Relaxed structures from a DFT study of CCN adsorbed on Ru/Si-terminated CsCl-type RuSi(110)

They can include metastable forms and reference structures, such as a clean host or a free molecule. Learned potentials proposed many of the starting structures, and made any amorphous part.

A slab (C2NRu32Si32), relaxed in rev-vdW-DF2 with the first 32 atoms held:
67
Lattice="10.1525 0 0 -3.3842 9.5719 0 0 0 22.5" pbc="T T F"
Ru 0.846 1.196 6
Si 3.384 1.196 6
Ru 5.922 1.196 6
Si 8.46 1.196 6
Si 0 3.59 6
Ru 2.538 3.59 6
Si 5.076 3.59 6
Ru 7.614 3.59 6
Ru -0.846 5.982 6
Si 1.692 5.982 6
Ru 4.23 5.982 6
Si 6.768 5.982 6
Si -1.692 8.375 6
Ru 0.846 8.375 6
Si 3.384 8.375 6
Ru 5.922 8.375 6
Si 0 0 8.072
Ru 2.538 0 8.072
Si 5.076 0 8.072
Ru 7.614 0 8.072
Ru -0.846 2.393 8.072
Si 1.692 2.393 8.072
Ru 4.23 2.393 8.072
Si 6.768 2.393 8.072
Si -1.692 4.786 8.072
Ru 0.846 4.786 8.072
Si 3.384 4.786 8.072
Ru 5.922 4.786 8.072
Ru -2.538 7.179 8.072
Si 0 7.179 8.072
Ru 2.538 7.179 8.072
Si 5.076 7.179 8.072
Ru 0.854 1.202 10.088
Ru 5.938 1.193 10.09
Ru 7.623 3.576 10.09
Ru -0.864 5.996 10.073
Ru 0.827 8.388 10.073
Ru 5.92 8.366 10.088
Si 3.381 1.192 10.15
Si 8.478 1.184 10.187
Si -0.01 3.587 10.167
Ru 2.559 3.598 10.151
Si 5.087 3.582 10.183
Si 1.658 6.007 10.164
Ru 4.229 5.96 10.151
Si 6.772 5.987 10.151
Si -1.694 8.377 10.189
Si 3.383 8.385 10.167
Ru 2.558 0.032 12.12
Ru -0.804 2.385 12.132
Ru 0.756 4.804 12.107
Ru 7.591 7.15 12.12
Ru 2.49 7.258 12.107
Ru 4.252 9.535 12.131
Ru 4.336 2.336 12.163
Si 6.872 2.32 12.216
Ru 6.011 4.706 12.164
Si -0.026 7.198 12.229
Si -3.37 9.562 12.237
Si 1.735 2.429 12.268
Si 3.133 4.964 12.31
Si 5.056 7.126 12.268
Si 5.092 0.029 12.364
Si 8.439 4.761 12.364
C 4.376 4.084 13.332
C 4.523 3.977 14.715
N 4.67 3.869 15.874

A slab (C2NRu32Si32), relaxed in rev-vdW-DF2 with the first 32 atoms held:
67
Lattice="10.1525 0 0 -3.3842 9.5719 0 0 0 22.5" pbc="T T F"
Ru 0.846 1.196 6
Si 3.384 1.196 6
Ru 5.922 1.196 6
Si 8.46 1.196 6
Si 0 3.59 6
Ru 2.538 3.59 6
Si 5.076 3.59 6
Ru 7.614 3.59 6
Ru -0.846 5.982 6
Si 1.692 5.982 6
Ru 4.23 5.982 6
Si 6.768 5.982 6
Si -1.692 8.375 6
Ru 0.846 8.375 6
Si 3.384 8.375 6
Ru 5.922 8.375 6
Si 0 0 8.072
Ru 2.538 0 8.072
Si 5.076 0 8.072
Ru 7.614 0 8.072
Ru -0.846 2.393 8.072
Si 1.692 2.393 8.072
Ru 4.23 2.393 8.072
Si 6.768 2.393 8.072
Si -1.692 4.786 8.072
Ru 0.846 4.786 8.072
Si 3.384 4.786 8.072
Ru 5.922 4.786 8.072
Ru -2.538 7.179 8.072
Si 0 7.179 8.072
Ru 2.538 7.179 8.072
Si 5.076 7.179 8.072
Ru 0.827 1.208 10.073
Ru 5.92 1.187 10.088
Ru 2.553 3.586 10.09
Ru 7.622 3.595 10.088
Ru 4.238 5.968 10.09
Ru 5.904 8.388 10.073
Si 3.383 1.206 10.167
Si 8.459 1.198 10.19
Si -0.003 3.584 10.15
Si 5.093 3.577 10.187
Ru -0.826 5.991 10.151
Si 1.703 5.975 10.183
Si 6.759 5.98 10.167
Si -1.726 8.4 10.164
Ru 0.845 8.353 10.151
Si 3.388 8.38 10.15
Ru 2.491 0.079 12.107
Ru -0.826 2.425 12.12
Ru 4.252 2.357 12.131
Ru 5.964 4.778 12.131
Ru 7.524 7.198 12.107
Ru 4.207 9.543 12.12
Si 10.126 0.019 12.23
Si 6.783 2.383 12.238
Ru 0.952 4.729 12.164
Si 3.488 4.713 12.217
Ru 2.627 7.099 12.164
Si -1.649 4.822 12.268
Si -0.252 7.357 12.311
Si 1.673 9.52 12.268
Si 1.709 2.422 12.365
Si 5.055 7.155 12.365
C 0.992 6.478 13.332
C 1.14 6.373 14.714
N 1.29 6.269 15.874

A slab (C2NRu32Si32), relaxed in rev-vdW-DF2 with the first 32 atoms held:
67
Lattice="10.1525 0 0 -3.3842 9.5719 0 0 0 22.5" pbc="T T F"
Ru 0.846 1.196 6
Si 3.384 1.196 6
Ru 5.922 1.196 6
Si 8.46 1.196 6
Si 0 3.59 6
Ru 2.538 3.59 6
Si 5.076 3.59 6
Ru 7.614 3.59 6
Ru -0.846 5.982 6
Si 1.692 5.982 6
Ru 4.23 5.982 6
Si 6.768 5.982 6
Si -1.692 8.375 6
Ru 0.846 8.375 6
Si 3.384 8.375 6
Ru 5.922 8.375 6
Si 0 0 8.072
Ru 2.538 0 8.072
Si 5.076 0 8.072
Ru 7.614 0 8.072
Ru -0.846 2.393 8.072
Si 1.692 2.393 8.072
Ru 4.23 2.393 8.072
Si 6.768 2.393 8.072
Si -1.692 4.786 8.072
Ru 0.846 4.786 8.072
Si 3.384 4.786 8.072
Ru 5.922 4.786 8.072
Ru -2.538 7.179 8.072
Si 0 7.179 8.072
Ru 2.538 7.179 8.072
Si 5.076 7.179 8.072
Ru 0.846 1.197 10.096
Ru 5.922 1.197 10.095
Ru 2.536 3.587 10.081
Ru 7.61 3.592 10.098
Ru -0.846 5.983 10.095
Ru 4.23 5.983 10.096
Ru 0.85 8.373 10.098
Ru 5.924 8.378 10.081
Si 3.379 1.194 10.18
Si 8.466 1.199 10.18
Si 0 3.583 10.18
Si 5.079 3.586 10.185
Si 1.688 5.984 10.185
Si 6.772 5.981 10.185
Si -1.692 8.381 10.18
Si 3.382 8.378 10.185
Ru 7.631 0.005 12.123
Ru 4.213 2.388 12.123
Ru 9.3 2.397 12.128
Ru 0.847 4.768 12.123
Ru 5.92 4.787 12.126
Ru -2.54 7.197 12.123
Ru 2.54 7.177 12.126
Ru -0.84 9.568 12.128
Si 0.023 0.033 12.293
Si 1.669 2.36 12.293
Si 6.763 2.423 12.261
Si 3.326 4.704 12.275
Si 8.43 4.781 12.261
Si 0.03 7.184 12.261
Si 5.133 7.26 12.275
Si 1.698 9.542 12.261
C 4.229 5.983 13.362
C 4.229 5.983 14.768
N 4.229 5.983 15.938
